Relaxed structures: C2/m Gd3BiO3(100) on Fm-3m MgSe(100)

1 cell of Gd3BiO3(100) on 3 of MgSe(100), with [010] along [011]; the film is strained by −2.0% and −2.0% in the plane and +1.4% along its normal. The learned potential PET-MAD placed the film on the substrate, for up to three pairs of terminations. DFT then relaxed up to 6 Å on each side of the interface, with the rest of the substrate held and the rest of the film rigid, and the same atoms of each slab alone.

The interface (8 Bi, 24 Gd, 21 Mg, 24 O and 21 Se atoms), relaxed in r2SCAN+rVV10:
98
Lattice="3.8544 0 0 0 11.5633 0 0 0 53.76" pbc="T T F"
Se 1.933 1.92 6.658
Se 1.933 5.774 6.658
Se 1.933 9.629 6.658
Mg 0.005 3.851 6.871
Mg 0.005 7.705 6.871
Mg 0.005 11.559 6.871
Mg 1.928 1.928 9.395
Mg 1.928 5.783 9.395
Mg 1.928 9.637 9.395
Se 3.853 3.852 9.501
Se 3.853 7.706 9.501
Se 3.853 11.561 9.501
Mg 0 0 12.189
Se 1.927 1.927 12.189
Mg 0 3.854 12.189
Se 1.927 5.782 12.189
Mg 0 7.709 12.189
Se 1.927 9.636 12.189
Se 0 0 14.915
Mg 1.927 1.927 14.915
Se 0 3.854 14.915
Mg 1.927 5.782 14.915
Se 0 7.709 14.915
Mg 1.927 9.636 14.915
Mg 0 0 17.64
Se 1.927 1.927 17.64
Mg 0 3.854 17.64
Se 1.927 5.782 17.64
Mg 0 7.709 17.64
Se 1.927 9.636 17.64
Se 0.002 0.023 20.217
Mg 1.892 1.976 20.363
Mg 1.97 9.607 20.367
Se 3.818 3.852 20.454
Mg 1.929 5.779 20.501
Se 0.037 7.708 20.46
Mg 0.029 11.533 22.714
Se 2.082 9.773 23.105
Se 1.739 1.78 23.163
Mg 3.583 3.708 23.291
Se 1.881 5.76 23.26
Mg 0.05 7.758 23.297
O 3.232 3.419 25.263
Bi 0.898 8.212 26.135
Gd 2.841 10.697 26.147
Gd 1.25 2.608 26.165
Gd 3.037 5.566 26.176
O 0.926 0.31 26.488
O 1.123 4.705 26.904
O 2.973 6.056 28.373
O 2.87 10.51 28.421
Gd 2.924 8.22 28.75
Gd 0.95 0.07 28.937
Bi 2.939 2.529 29.033
Gd 1.046 5.197 29.134
O 0.986 7.873 29.82
O 0.986 11.515 31.243
Gd 0.985 2.352 31.913
Bi 2.909 5.192 31.892
Gd 0.986 7.736 32.012
Gd 2.912 11.071 32.329
O 2.912 8.801 32.418
O 2.914 1.622 32.76
O 0.986 2.993 34.126
O 0.987 7.377 34.457
Gd 0.984 5.106 34.55
Gd 2.912 8.442 34.869
Gd 2.912 2.262 34.973
Bi 0.986 10.989 34.988
O 2.912 4.67 35.638
O 2.913 8.419 37.119
Bi 0.982 2.096 37.768
Gd 2.912 10.819 37.789
Gd 2.913 4.641 37.888
Gd 0.985 7.975 38.205
O 0.984 5.705 38.294
O 0.987 10.089 38.636
O 2.913 11.461 40.002
O 2.914 4.281 40.333
Gd 2.911 2.01 40.427
Gd 0.985 5.346 40.745
Gd 0.985 10.73 40.849
Bi 2.913 7.893 40.865
O 0.985 1.574 41.514
O 0.985 5.291 42.987
Gd 0.985 7.803 43.588
Bi 2.91 10.568 43.605
Gd 0.985 1.473 43.737
Gd 2.911 4.89 44.086
O 2.911 2.593 44.252
O 2.913 7.028 44.394
O 0.984 8.358 45.787
O 0.985 1.218 46.163
Gd 0.986 10.485 46.358
Gd 2.911 2.341 46.477
Gd 2.911 7.667 46.517
Bi 0.983 4.863 46.982
O 2.914 9.84 47.191

The strained slab of C2/m Gd3BiO3(100) alone (8 Bi, 24 Gd and 24 O atoms), relaxed in r2SCAN+rVV10:
56
Lattice="3.8544 0 0 0 11.5633 0 0 0 35.84" pbc="T T F"
O 2.908 3.299 6.973
Bi 0.982 8.195 7.417
Gd 2.908 5.498 7.707
Gd 0.981 2.603 7.824
Gd 2.909 10.654 7.756
O 0.982 0.286 8.046
O 0.981 4.726 8.47
O 2.908 6.042 9.872
O 2.909 10.492 9.989
Gd 2.908 8.196 10.224
Gd 0.982 0.064 10.503
Bi 2.909 2.523 10.627
Gd 0.981 5.216 10.691
O 0.981 7.824 11.33
O 0.983 11.513 12.784
Bi 2.906 5.189 13.433
Gd 0.982 2.349 13.454
Gd 0.983 7.734 13.553
Gd 2.909 11.069 13.87
O 2.909 8.799 13.959
O 2.911 1.62 14.301
O 0.983 2.991 15.667
O 0.984 7.375 15.998
Gd 0.981 5.104 16.091
Gd 2.909 8.44 16.41
Gd 2.909 2.26 16.514
Bi 0.983 10.987 16.529
O 2.909 4.667 17.179
O 2.91 8.417 18.66
Bi 0.979 2.094 19.309
Gd 2.91 10.817 19.33
Gd 2.91 4.638 19.429
Gd 0.982 7.973 19.746
O 0.982 5.703 19.835
O 0.984 10.087 20.177
O 2.91 11.458 21.543
O 2.911 4.279 21.874
Gd 2.909 2.008 21.968
Gd 0.982 5.344 22.286
Bi 2.91 7.891 22.405
Gd 0.982 10.727 22.39
O 0.982 1.571 23.055
O 0.982 5.288 24.528
Gd 0.982 7.801 25.129
Bi 2.907 10.565 25.146
Gd 0.982 1.471 25.278
Gd 2.908 4.888 25.627
O 2.909 2.591 25.794
O 2.91 7.025 25.935
O 0.981 8.356 27.328
O 0.982 1.216 27.704
Gd 0.983 10.483 27.899
Gd 2.909 2.338 28.018
Gd 2.909 7.664 28.058
Bi 0.98 4.861 28.523
O 2.911 9.838 28.732
